Relaxed surfaces of MgHfPd (P4/nmm)

Miller indices refer to the conventional cell with roughly a = 3.3 Å, c = 10.1 Å. A slab's termination, or an adsorbate's site, needn't be the most stable one. Unless it was free, the lattice is the bulk crystal's, which may come from another functional.

A (001) slab (2 Hf, 2 Mg and 2 Pd atoms), relaxed in RPBE:
6
Lattice="3.3439 0 0 0 3.3439 0 0 0 23.3736" pbc="T T F"
Mg 2.508 2.508 7.514
Pd 0.836 0.836 9.015
Hf 2.508 2.508 10.687
Hf 0.836 0.836 12.687
Pd 2.508 2.508 14.358
Mg 0.836 0.836 15.86

A (001) slab with H added as an adsorbate (1 H, 8 Hf, 8 Mg and 8 Pd atoms), relaxed in RPBE with the first 12 atoms held:
25
Lattice="6.6878 0 0 0 6.6878 0 0 0 23.3736" pbc="T T F"
Mg 2.508 2.508 6.264
Mg 5.852 2.508 6.264
Mg 2.508 5.852 6.264
Mg 5.852 5.852 6.264
Pd 0.836 0.836 7.765
Pd 4.18 0.836 7.765
Pd 0.836 4.18 7.765
Pd 4.18 4.18 7.765
Hf 2.508 2.508 9.437
Hf 5.852 2.508 9.437
Hf 2.508 5.852 9.437
Hf 5.852 5.852 9.437
Hf 0.836 0.83 11.44
Hf 4.18 0.806 11.422
Hf 0.836 4.186 11.44
Hf 4.18 4.21 11.422
Pd 2.573 2.508 13.001
Pd 5.787 2.508 13.001
Pd 2.428 5.852 13.171
Pd 5.932 5.852 13.171
Mg 4.18 0.807 14.56
Mg 4.18 4.209 14.56
Mg 0.836 1 14.728
Mg 0.836 4.016 14.728
H 0.836 2.508 15.996

A (001) slab with H added as an adsorbate (1 H, 8 Hf, 8 Mg and 8 Pd atoms), relaxed in RPBE with the first 12 atoms held:
25
Lattice="6.6878 0 0 0 6.6878 0 0 0 23.3736" pbc="T T F"
Mg 2.508 2.508 6.264
Mg 5.852 2.508 6.264
Mg 2.508 5.852 6.264
Mg 5.852 5.852 6.264
Pd 0.836 0.836 7.765
Pd 4.18 0.836 7.765
Pd 0.836 4.18 7.765
Pd 4.18 4.18 7.765
Hf 2.508 2.508 9.437
Hf 5.852 2.508 9.437
Hf 2.508 5.852 9.437
Hf 5.852 5.852 9.437
Hf 0.833 0.838 11.428
Hf 4.181 0.838 11.429
Hf 0.833 4.178 11.428
Hf 4.181 4.178 11.429
Pd 2.506 2.508 13.109
Pd 2.504 5.852 13.122
Pd 5.851 5.852 13.109
Pd 5.845 2.508 13.382
Mg 0.865 0.804 14.64
Mg 4.144 0.802 14.641
Mg 0.865 4.211 14.64
Mg 4.144 4.213 14.641
H 5.847 2.508 15.137

A (001) slab with CO added as an adsorbate (1 C, 8 Hf, 8 Mg, 1 O and 8 Pd atoms), relaxed in RPBE with the first 12 atoms held:
26
Lattice="6.6878 0 0 0 6.6878 0 0 0 23.3736" pbc="T T F"
Mg 2.508 2.508 6.264
Mg 5.852 2.508 6.264
Mg 2.508 5.852 6.264
Mg 5.852 5.852 6.264
Pd 0.836 0.836 7.765
Pd 4.18 0.836 7.765
Pd 0.836 4.18 7.765
Pd 4.18 4.18 7.765
Hf 2.508 2.508 9.437
Hf 5.852 2.508 9.437
Hf 2.508 5.852 9.437
Hf 5.852 5.852 9.437
Hf 0.836 0.836 11.419
Hf 4.18 0.836 11.421
Hf 0.836 4.18 11.428
Hf 4.18 4.18 11.419
Pd 2.496 2.52 13.102
Pd 5.863 2.52 13.102
Pd 2.496 5.841 13.103
Pd 5.863 5.841 13.103
Mg 0.836 0.837 14.608
Mg 4.18 0.837 14.597
Mg 4.18 4.18 14.608
Mg 0.836 4.181 14.66
C 0.836 4.176 16.897
O 0.836 4.173 18.052

A (001) slab with CO added as an adsorbate (1 C, 8 Hf, 8 Mg, 1 O and 8 Pd atoms), relaxed in RPBE with the first 12 atoms held:
26
Lattice="6.6878 0 0 0 6.6878 0 0 0 23.3736" pbc="T T F"
Mg 2.508 2.508 6.264
Mg 5.852 2.508 6.264
Mg 2.508 5.852 6.264
Mg 5.852 5.852 6.264
Pd 0.836 0.836 7.765
Pd 4.18 0.836 7.765
Pd 0.836 4.18 7.765
Pd 4.18 4.18 7.765
Hf 2.508 2.508 9.437
Hf 5.852 2.508 9.437
Hf 2.508 5.852 9.437
Hf 5.852 5.852 9.437
Hf 0.836 0.843 11.43
Hf 4.179 0.847 11.419
Hf 0.836 4.173 11.43
Hf 4.179 4.169 11.419
Pd 2.519 5.852 13.04
Pd 5.839 5.852 13.036
Pd 2.491 2.508 13.142
Pd 5.868 2.508 13.142
Mg 4.179 0.83 14.602
Mg 4.179 4.186 14.602
Mg 0.835 0.776 14.676
Mg 0.835 4.24 14.676
C 0.806 5.852 16.584
O 0.785 5.852 17.752

A (001) slab with CO added as an adsorbate (1 C, 8 Hf, 8 Mg, 1 O and 8 Pd atoms), relaxed in RPBE with the first 12 atoms held:
26
Lattice="6.6878 0 0 0 6.6878 0 0 0 23.3736" pbc="T T F"
Mg 2.508 2.508 6.264
Mg 5.852 2.508 6.264
Mg 2.508 5.852 6.264
Mg 5.852 5.852 6.264
Pd 0.836 0.836 7.765
Pd 4.18 0.836 7.765
Pd 0.836 4.18 7.765
Pd 4.18 4.18 7.765
Hf 2.508 2.508 9.437
Hf 5.852 2.508 9.437
Hf 2.508 5.852 9.437
Hf 5.852 5.852 9.437
Hf 0.812 0.829 11.42
Hf 4.204 0.829 11.42
Hf 0.821 4.184 11.437
Hf 4.195 4.184 11.437
Pd 2.508 2.537 13.038
Pd 2.508 5.872 13.006
Pd 5.852 2.547 13.117
Pd 5.852 5.847 13.207
Mg 0.879 0.842 14.669
Mg 4.137 0.842 14.669
Mg 0.883 4.234 14.706
Mg 4.132 4.234 14.706
C 2.508 2.389 15.184
O 2.508 3.526 15.9
